Relaxed structures: NaTa0.75Nb0.25O3/SrSn0.25Ti0.75O3 on SrTiO3(001)

Each layer is strained to the substrate's lattice, and an alloy is one ordered cell. In a superlattice, the layers' middles were held while the interfaces relaxed.

Bulk NaTa0.75Nb0.25O3, strained in its (001) plane, started from a⁻a⁻c⁻ tilts (NaTa0.75Nb0.25O3), relaxed in r2SCAN:
{"group": "P-1", "cell": {"a": 5.524, "b": 5.524, "c": 7.76, "alpha": 90.0, "beta": 90.0, "gamma": 90.0}, "sites": [["Na", "2i", 0.0216, 0.5042, 0.7496], ["Na", "2i", 0.4786, 0.0044, 0.2504], ["Nb", "1h", 0.5, 0.5, 0.5], ["O", "2i", 0.0121, 0.9311, 0.25], ["O", "2i", 0.2173, 0.2827, 0.4649], ["O", "2i", 0.2184, 0.2819, 0.0352], ["O", "2i", 0.2816, 0.7819, 0.9648], ["O", "2i", 0.2824, 0.7831, 0.5351], ["O", "2i", 0.4879, 0.431, 0.7501], ["Ta", "1a", 0, 0, 0], ["Ta", "1b", 0, 0, 0.5], ["Ta", "1e", 0.5, 0.5, 0]]}

A superlattice of the two layers (11 Na, 3 Nb, 72 O, 3 Sn, 13 Sr, 8 Ta and 10 Ti atoms), relaxed in r2SCAN:
120
Lattice="5.524 0 0 0 5.524 0 -0.0001 -0.0023 47.231" pbc="T T T"
Ta 5.51 0.019 0.022
Ti 2.732 2.801 0.009
O 4.003 1.225 0.075
O 4.282 3.974 0.06
O 0.304 0.001 1.931
Na 2.716 0.042 1.866
Na 0.024 2.771 1.87
O 2.481 2.789 1.905
O 3.911 1.129 3.629
O 4.379 3.897 3.638
Nb 2.786 2.863 3.849
Ta 5.488 0.091 3.898
O 1.162 1.564 4.104
O 1.587 4.329 4.111
Na 2.723 0.175 5.8
O 3.118 2.676 5.813
Na 0.032 2.918 5.803
O 5.152 5.435 5.819
O 1.205 1.555 7.487
O 1.557 4.317 7.488
Ta 0 0 7.761
Ta 2.762 2.762 7.761
O 3.967 1.206 8.034
O 4.319 3.968 8.034
O 0.381 0.067 9.701
Na 5.499 2.644 9.704
O 2.381 2.828 9.7
Na 2.785 5.404 9.704
O 3.962 1.2 11.369
O 4.326 3.964 11.368
Ta 0 0 11.641
Nb 2.762 2.762 11.641
O 1.198 1.56 11.913
O 1.561 4.323 11.913
Na 2.738 0.119 13.578
O 3.143 2.695 13.582
Na 0.024 2.88 13.578
O 5.143 5.457 13.581
O 1.195 1.566 15.227
O 1.566 4.333 15.28
Ta 2.746 2.75 15.529
Ta 5.507 5.518 15.507
O 3.955 1.195 15.767
O 4.332 3.964 15.795
Na 5.492 2.617 17.432
Na 2.748 5.414 17.441
O 0.354 0.15 17.451
O 2.41 2.769 17.455
O 4.381 3.932 19.107
O 3.933 1.158 19.247
Nb 2.702 2.761 19.449
Ta 5.48 5.48 19.358
O 1.65 4.41 19.521
O 1.192 1.591 19.7
O 3.028 2.84 21.344
O 5.305 5.369 21.313
Sr 2.719 0.089 21.476
Na 5.466 2.827 21.527
O 1.239 1.608 23.163
Sn 5.516 0.011 23.348
O 1.608 4.317 23.341
Ti 2.764 2.779 23.43
O 3.91 1.232 23.465
O 4.265 3.958 23.583
O 0.132 0.091 25.403
Sr 0.005 2.734 25.389
O 2.625 2.709 25.364
Sr 2.77 5.492 25.405
O 4.08 4.22 27.248
O 4.212 1.469 27.302
Ti 0.006 5.479 27.318
O 1.463 1.319 27.424
Ti 2.752 2.706 27.351
O 1.313 4.08 27.357
Sr 5.516 2.745 29.255
O 2.801 2.79 29.302
Sr 2.771 5.496 29.259
O 5.476 5.511 29.26
Sn 0 -0.001 31.299
O 3.862 1.167 31.301
O 1.168 1.661 31.297
Ti 2.762 2.761 31.299
O 4.355 3.861 31.301
O 1.662 4.354 31.298
O 0.002 -0.001 33.344
Sr 2.762 -0.002 33.349
Sr 0 2.76 33.349
O 2.759 2.761 33.306
Ti 0 -0.002 35.282
O 1.471 1.29 35.284
O 4.232 1.47 35.281
Ti 2.762 2.76 35.282
O 1.292 4.051 35.284
O 4.052 4.231 35.28
Sr 2.762 -0.001 37.216
O 5.521 -0.002 37.22
Sr -0.001 2.761 37.216
O 2.764 2.76 37.258
O 1.166 1.665 39.249
O 1.666 4.36 39.245
Sn 0.002 0.001 39.268
O 3.867 1.173 39.296
Ti 2.751 2.766 39.274
O 4.353 3.866 39.292
Sr 2.755 0.016 41.321
Sr 0.001 2.775 41.321
O 2.697 2.758 41.279
O 0.079 5.51 41.318
O 4.207 1.424 43.184
O 4.086 4.192 43.188
Ti 5.508 0.045 43.251
O 1.434 1.308 43.332
Ti 2.76 2.809 43.269
O 1.326 4.073 43.338
Sr 2.752 0.046 45.191
O 2.913 2.736 45.213
Sr 5.515 2.796 45.193
O 5.373 5.506 45.222
O 1.273 1.479 47.002
O 1.507 4.231 46.989
